Relaxed structures from a DFT study of H at the coincidence interface of Mo(001) with TiN(001)

They can include metastable forms and reference structures, such as a clean host or a free molecule. Learned potentials proposed many of the starting structures, and made any amorphous part.

A slab (HMo74N36Ti36), relaxed in r2SCAN with the first 26 atoms held:
147
Lattice="6.3013 6.3013 0 -6.3013 6.3013 0 0 0 35.49" pbc="T T F"
Ti 0.128 2.231 12.841
N -2.032 6.373 12.768
Ti 2.118 4.221 12.874
Ti 0.077 6.375 12.884
Ti -2.03 8.482 12.884
Ti 2.101 8.51 12.869
Ti 0.106 10.506 12.869
Ti -2.035 4.213 12.968
N -4.114 4.291 12.956
N 0.045 4.298 12.969
N 4.235 4.281 12.975
N 2.178 6.338 12.975
Ti -4.191 6.37 12.968
Ti 4.269 6.372 12.971
N 0.043 8.448 12.971
N -4.107 8.45 12.969
N 0.029 0.049 13.082
N -2.054 2.132 13.082
Mo -3.588 4.816 15.112
Mo -0.289 4.812 15.117
Mo 2.977 5.08 15.126
Mo -3.592 8.115 15.117
Mo -0.277 8.128 15.126
Mo -0.518 1.585 15.201
Mo 3.044 7.966 15.172
Mo -0.438 11.449 15.172
N 0.052 2.156 6.526
N -2.043 4.259 6.495
N 2.16 4.264 6.509
N -4.146 6.362 6.495
N 0.057 6.362 6.499
N 4.257 6.361 6.512
N -2.044 8.463 6.498
N 2.162 8.458 6.517
N 0.053 10.567 6.517
Ti 0.056 0.059 6.684
Ti -2.044 2.161 6.684
Ti 2.158 2.158 6.675
Ti -4.143 4.263 6.677
Ti 0.055 4.262 6.675
Ti 4.256 4.261 6.679
Ti -2.044 6.361 6.652
Ti 2.158 6.36 6.679
Ti 0.056 8.46 6.673
N -2.045 6.361 8.646
N 0.056 0.06 8.691
N -2.043 2.16 8.691
Ti 0.06 2.164 8.717
N 2.158 2.157 8.674
N -4.142 4.264 8.68
Ti -2.045 4.257 8.668
N 0.053 4.262 8.674
Ti 2.15 4.254 8.69
N 4.259 4.261 8.679
Ti -4.149 6.361 8.668
Ti 0.061 6.362 8.676
N 2.157 6.363 8.679
Ti 4.259 6.363 8.692
Ti -2.043 8.465 8.676
N 0.055 8.46 8.669
Ti 2.152 8.468 8.702
Ti 0.062 10.557 8.701
Ti 0.039 0.058 10.831
Ti -2.046 2.143 10.833
N 0.057 2.161 10.809
N -2.043 4.249 10.832
Ti -4.121 4.285 10.791
Ti 0.038 4.279 10.782
N 2.155 4.259 10.808
Ti 4.254 4.294 10.809
Ti -2.057 6.348 10.799
N -4.156 6.362 10.831
N 0.064 6.363 10.81
Ti 2.19 6.358 10.807
Ti -4.126 8.443 10.782
N -2.042 8.47 10.81
Ti 0.046 8.452 10.769
N 2.158 8.463 10.813
N 0.058 10.563 10.813
N 4.263 6.367 10.853
Mo 1.241 3.347 16.614
Mo -1.914 6.491 16.564
Mo 1.224 6.498 16.613
Mo -1.907 9.628 16.609
Mo 1.232 9.636 16.625
Mo -1.911 3.366 16.652
Mo -5.04 6.496 16.651
Mo 4.383 6.487 16.806
Mo -3.482 4.924 18.236
Mo -0.339 4.93 18.229
Mo 2.8 4.907 18.233
Mo -3.477 8.067 18.231
Mo -0.345 8.061 18.228
Mo 2.793 8.078 18.248
Mo -0.329 11.201 18.249
Mo -0.327 1.779 18.258
Mo 1.237 3.343 19.793
Mo -1.913 3.351 19.802
Mo -5.056 6.492 19.798
Mo -1.916 6.493 19.768
Mo 1.229 6.491 19.797
Mo -1.916 9.635 19.787
Mo 1.236 9.643 19.805
Mo 4.387 6.492 19.854
Mo -0.339 1.769 21.394
Mo -3.49 4.917 21.386
Mo -0.341 4.92 21.378
Mo 2.809 4.915 21.385
Mo -3.488 8.066 21.383
Mo -0.345 8.066 21.376
Mo 2.809 8.069 21.387
Mo -0.341 11.217 21.39
Mo 1.236 3.343 22.943
Mo -5.067 6.487 22.942
Mo -1.915 6.492 22.948
Mo -1.92 3.34 22.956
Mo 1.238 6.494 22.978
Mo 4.386 6.491 22.974
Mo -1.912 9.643 22.952
Mo 1.235 9.639 22.98
Mo -0.355 1.762 24.527
Mo -3.495 4.906 24.544
Mo -0.337 4.932 24.515
Mo 2.818 4.936 24.528
Mo -3.469 8.063 24.53
Mo -0.335 8.066 24.509
Mo 2.799 8.063 24.527
Mo -0.357 11.206 24.523
Mo -1.917 3.331 26.115
Mo 1.244 3.354 26.061
Mo -5.082 6.487 26.063
Mo -1.903 6.488 26.14
Mo 4.379 6.494 26.145
Mo -1.898 9.63 26.131
Mo 1.227 6.507 26.174
Mo 1.233 9.636 26.157
Mo -0.503 8.011 27.526
Mo -0.252 1.784 27.641
Mo 2.756 4.812 27.588
Mo -0.257 4.856 27.586
Mo -3.559 8.039 27.645
Mo 2.895 8.215 27.569
Mo -0.294 11.329 27.584
Mo -3.557 4.912 27.698
H -3.383 3.389 28.778
Mo 1.234 3.349 28.977
Mo -5.032 6.466 28.98

A slab (HMo74N36Ti36), relaxed in r2SCAN with the first 26 atoms held:
147
Lattice="6.3013 6.3013 0 -6.3013 6.3013 0 0 0 35.49" pbc="T T F"
Ti 0.128 2.231 12.841
N -2.032 6.373 12.768
Ti 2.118 4.221 12.874
Ti 0.077 6.375 12.884
Ti -2.03 8.482 12.884
Ti 2.101 8.51 12.869
Ti 0.106 10.506 12.869
Ti -2.035 4.213 12.968
N -4.114 4.291 12.956
N 0.045 4.298 12.969
N 4.235 4.281 12.975
N 2.178 6.338 12.975
Ti -4.191 6.37 12.968
Ti 4.269 6.372 12.971
N 0.043 8.448 12.971
N -4.107 8.45 12.969
N 0.029 0.049 13.082
N -2.054 2.132 13.082
Mo -3.588 4.816 15.112
Mo -0.289 4.812 15.117
Mo 2.977 5.08 15.126
Mo -3.592 8.115 15.117
Mo -0.277 8.128 15.126
Mo -0.518 1.585 15.201
Mo 3.044 7.966 15.172
Mo -0.438 11.449 15.172
N 0.052 2.156 6.526
N -2.043 4.259 6.495
N 2.16 4.264 6.509
N -4.146 6.362 6.495
N 0.057 6.362 6.499
N 4.257 6.361 6.512
N -2.044 8.463 6.498
N 2.162 8.458 6.517
N 0.053 10.567 6.517
Ti 0.056 0.059 6.684
Ti -2.044 2.161 6.684
Ti 2.157 2.158 6.675
Ti -4.143 4.262 6.677
Ti 0.055 4.262 6.675
Ti 4.256 4.261 6.679
Ti -2.044 6.361 6.652
Ti 2.158 6.36 6.679
Ti 0.056 8.46 6.673
N -2.045 6.36 8.646
N 0.056 0.06 8.691
N -2.043 2.16 8.691
Ti 0.06 2.164 8.717
N 2.158 2.157 8.674
N -4.142 4.264 8.68
Ti -2.045 4.257 8.668
N 0.053 4.262 8.674
Ti 2.15 4.254 8.69
N 4.258 4.261 8.678
Ti -4.149 6.361 8.668
Ti 0.061 6.362 8.676
N 2.157 6.362 8.679
Ti 4.259 6.363 8.692
Ti -2.043 8.465 8.676
N 0.055 8.46 8.669
Ti 2.152 8.468 8.702
Ti 0.062 10.557 8.701
Ti 0.039 0.058 10.831
Ti -2.046 2.143 10.833
N 0.057 2.161 10.809
N -2.043 4.249 10.832
Ti -4.121 4.285 10.791
Ti 0.038 4.279 10.782
N 2.155 4.259 10.808
Ti 4.254 4.294 10.809
Ti -2.057 6.348 10.799
N -4.156 6.362 10.831
N 0.064 6.363 10.81
Ti 2.19 6.358 10.807
Ti -4.126 8.443 10.782
N -2.042 8.47 10.811
Ti 0.046 8.452 10.769
N 2.158 8.463 10.813
N 0.058 10.563 10.813
N 4.263 6.367 10.853
Mo 1.242 3.347 16.614
Mo -1.913 6.491 16.564
Mo 1.224 6.499 16.613
Mo -1.906 9.628 16.611
Mo 1.233 9.637 16.625
Mo -1.909 3.366 16.653
Mo -5.039 6.497 16.652
Mo 4.383 6.487 16.807
Mo -3.48 4.924 18.234
Mo -0.337 4.931 18.229
Mo 2.802 4.906 18.233
Mo -3.474 8.068 18.231
Mo -0.343 8.061 18.227
Mo 2.796 8.079 18.247
Mo -0.326 11.202 18.25
Mo -0.325 1.78 18.258
Mo 1.239 3.344 19.793
Mo -1.912 3.352 19.805
Mo -5.055 6.492 19.801
Mo -1.912 6.495 19.769
Mo 1.231 6.491 19.797
Mo -1.915 9.636 19.788
Mo 1.237 9.644 19.807
Mo 4.39 6.492 19.854
Mo -0.335 1.769 21.394
Mo -3.488 4.921 21.384
Mo -0.336 4.92 21.379
Mo 2.814 4.919 21.384
Mo -3.485 8.071 21.384
Mo -0.34 8.068 21.375
Mo 2.815 8.072 21.383
Mo -0.334 11.218 21.389
Mo 1.238 3.345 22.944
Mo -5.067 6.49 22.948
Mo -1.915 3.341 22.962
Mo -1.914 6.491 22.951
Mo 1.237 6.499 22.974
Mo 4.387 6.493 22.975
Mo -1.911 9.645 22.95
Mo 1.239 9.641 22.981
Mo -0.357 1.77 24.53
Mo -3.483 4.898 24.531
Mo -0.346 4.935 24.529
Mo 2.815 4.933 24.522
Mo -3.469 8.065 24.527
Mo -0.328 8.07 24.515
Mo 2.802 8.071 24.51
Mo -0.336 11.205 24.523
Mo -1.934 3.335 26.14
Mo 1.238 3.354 26.065
Mo -5.057 6.478 26.085
Mo -1.902 6.496 26.133
Mo 4.375 6.501 26.141
Mo -1.892 9.63 26.138
Mo 1.236 6.512 26.17
Mo 1.242 9.634 26.183
Mo -0.488 8.01 27.54
Mo 2.936 8.07 27.518
Mo -0.261 4.82 27.587
Mo 2.749 4.848 27.585
Mo -3.564 5.053 27.609
Mo -3.498 8.158 27.628
Mo -0.297 11.274 27.64
Mo -0.237 1.757 27.657
Mo 1.292 3.336 28.995
Mo -5.156 6.475 28.999
H 0.05 11.318 29.522
